Relaxed structures: F-43m InP(111)B on R3m InSe(0001)

4 cells of InP(111)B on 4 of InSe(0001), with [1-10] along [1-210]; the film is strained by −3.4% and −3.4% in the plane and +2.2% along its normal. The learned potential PET-MAD placed the film on the substrate, for up to three pairs of terminations. DFT then relaxed up to 6 Å on each side of the interface, with the rest of the substrate held and the rest of the film rigid, and the same atoms of each slab alone.

The strained slab of F-43m InP(111)B alone (28 In and 28 P atoms), relaxed in r2SCAN+rVV10:
56
Lattice="8.044 0 0 -4.022 6.9663 0 0 0 35.84" pbc="T T F"
In 1.989 1.18 6.771
P -2.004 3.485 7.817
P 0.098 0.059 8.101
P 3.91 0.071 8.08
P 2.016 3.378 8.101
In 1.997 5.82 8.705
In -0.151 2.416 9.085
In 4.178 2.417 9.077
In -2.01 5.631 9.077
P 2.016 5.809 11.383
P 0.006 2.325 11.598
P 4.03 2.325 11.591
P -2.004 5.806 11.591
In 2.018 1.164 12.474
In 6.04 1.164 12.474
In 0.007 4.647 12.474
In 4.029 4.647 12.474
P 2.018 1.164 15.014
P 6.04 1.164 15.014
P 0.007 4.647 15.014
P 4.029 4.647 15.014
In 0.007 0.003 15.948
In 4.029 0.003 15.948
In -2.004 3.486 15.948
In 2.018 3.486 15.948
P 0.007 0.003 18.488
P 4.029 0.003 18.488
P -2.004 3.486 18.488
P 2.018 3.486 18.488
In 0.007 2.325 19.422
In 4.029 2.325 19.422
In -2.004 5.808 19.422
In 2.018 5.808 19.422
P 0.007 2.325 21.962
P 4.029 2.325 21.962
P -2.004 5.808 21.962
P 2.018 5.808 21.962
In 2.018 1.164 22.896
In 6.04 1.164 22.896
In 0.007 4.647 22.896
In 4.029 4.647 22.896
P 2.04 1.169 25.417
P 6.037 1.171 25.417
P 4.037 4.631 25.417
P 0.014 4.646 25.456
In 0.017 0.002 26.291
In 4.039 0.023 26.401
In 2.043 3.474 26.401
In 6.029 3.475 26.404
P -4 6.965 28.883
P 4.046 0.366 28.98
P 2.347 3.299 28.981
P 5.741 3.307 28.985
In 0.02 2.501 29.123
In -1.829 5.719 29.124
In 1.874 5.713 29.124

The interface (52 In, 28 P and 24 Se atoms), relaxed in r2SCAN+rVV10:
104
Lattice="8.044 0 0 -4.022 6.9663 0 0 0 64" pbc="T T F"
Se 0.005 0.006 7.481
Se 4.027 0.006 7.481
Se -2.006 3.489 7.481
Se 2.016 3.489 7.481
In 0.005 2.328 8.754
In 4.027 2.328 8.754
In -2.006 5.812 8.754
In 2.016 5.812 8.754
In 0 2.322 11.55
In 4.022 2.322 11.55
In -2.011 5.805 11.55
In 2.011 5.805 11.55
Se 0 0 12.82
Se 4.022 0 12.82
Se -2.011 3.483 12.82
Se 2.011 3.483 12.82
Se 0 2.322 15.925
Se 4.022 2.322 15.925
Se -2.011 5.805 15.925
Se 2.011 5.805 15.925
In 2.011 1.161 17.194
In 6.033 1.161 17.194
In 0 4.644 17.194
In 4.022 4.644 17.194
In 2.011 1.161 19.982
In 6.033 1.161 19.982
In 0 4.644 19.982
In 4.022 4.644 19.982
Se 0 2.322 21.253
Se 4.022 2.322 21.253
Se -2.011 5.805 21.253
Se 2.011 5.805 21.253
Se 2.011 1.161 24.357
Se 6.033 1.161 24.357
Se 0 4.644 24.357
Se 4.022 4.644 24.357
In 4.021 0 25.628
In 8.042 0 25.607
In 2.01 3.483 25.63
In 6.031 3.483 25.63
In -1.999 3.464 28.42
In 2.012 3.464 28.422
In 0.007 6.933 28.418
In 4.029 6.943 28.379
Se 2.008 1.128 29.668
Se 6.052 1.129 29.666
Se 0.008 4.619 29.683
Se 4.031 4.636 29.671
P 2.144 3.346 32.591
P 6.016 3.358 32.591
P 0.052 6.957 32.594
In 0.055 2.63 33.736
In 1.72 5.51 33.738
In 4.083 2.229 33.758
In -1.601 5.511 33.75
P 0.068 2.182 36.249
P 4.091 2.217 36.294
P -1.978 5.722 36.26
P 2.109 5.718 36.252
In 2.093 1.069 37.205
In 6.086 1.065 37.203
In 0.065 4.54 37.177
In 4.086 4.521 37.204
P 2.087 1.051 39.738
P 6.109 1.051 39.738
P 0.076 4.534 39.738
P 4.098 4.534 39.738
In -1.935 3.373 40.673
In 2.087 3.373 40.673
In -3.946 6.856 40.673
In 0.076 6.856 40.673
P -1.935 3.373 43.212
P 2.087 3.373 43.212
P -3.946 6.856 43.212
P 0.076 6.856 43.212
In 0.076 2.212 44.147
In 4.098 2.212 44.147
In -1.935 5.695 44.147
In 2.087 5.695 44.147
P 0.076 2.212 46.686
P 4.098 2.212 46.686
P -1.935 5.695 46.686
P 2.087 5.695 46.686
In 2.087 1.051 47.621
In 6.109 1.051 47.621
In 0.076 4.534 47.621
In 4.098 4.534 47.621
P 2.087 1.051 50.16
P 6.109 1.051 50.16
P 0.076 4.534 50.16
P 4.098 4.534 50.16
In -1.936 3.375 50.786
In 2.087 3.348 51.191
In -3.924 6.87 51.191
In 0.051 6.87 51.193
P -1.929 3.367 53.157
P 2.093 3.249 53.857
P -3.823 6.921 53.857
P -0.039 6.92 53.86
In 2.092 5.703 54.085
In -0.219 2.385 54.709
In 4.405 2.386 54.708
In -1.932 5.333 54.714
P -1.926 3.36 56.526

The strained slab of F-43m InP(111)B alone (28 In and 28 P atoms), relaxed in r2SCAN+rVV10:
56
Lattice="8.044 0 0 -4.022 6.9663 0 0 0 38.4" pbc="T T F"
P 2.161 3.311 7.232
P 6.025 3.324 7.234
P 0.061 6.926 7.237
In 4.095 2.196 8.414
In 0.069 2.619 8.386
In -1.582 5.472 8.398
In 1.715 5.468 8.386
P 0.077 2.16 10.899
P 4.099 2.196 10.95
P -1.97 5.7 10.908
P 2.12 5.698 10.899
In 0.074 4.52 11.828
In 2.101 1.048 11.857
In 6.095 1.045 11.855
In 4.095 4.5 11.856
P 2.097 1.032 14.39
P 6.119 1.032 14.39
P 0.086 4.515 14.39
P 4.108 4.515 14.39
In -1.925 3.354 15.325
In 2.097 3.354 15.325
In -3.936 6.837 15.325
In 0.086 6.837 15.325
P -1.925 3.354 17.864
P 2.097 3.354 17.864
P -3.936 6.837 17.864
P 0.086 6.837 17.864
In 0.086 2.193 18.799
In 4.108 2.193 18.799
In -1.925 5.676 18.799
In 2.097 5.676 18.799
P 0.086 2.192 21.338
P 4.108 2.192 21.338
P -1.925 5.676 21.338
P 2.097 5.676 21.338
In 2.097 1.032 22.273
In 6.119 1.032 22.273
In 0.086 4.515 22.273
In 4.108 4.515 22.273
P 2.097 1.032 24.813
P 6.119 1.032 24.813
P 0.086 4.515 24.813
P 4.108 4.515 24.813
In -1.926 3.355 25.438
In 2.097 3.328 25.843
In -3.914 6.85 25.843
In 0.061 6.85 25.845
P -1.919 3.347 27.81
P 2.103 3.229 28.509
P -3.813 6.902 28.509
P -0.029 6.9 28.512
In 2.102 5.683 28.737
In -0.209 2.366 29.361
In 4.415 2.366 29.36
In -1.922 5.314 29.366
P -1.916 3.34 31.178
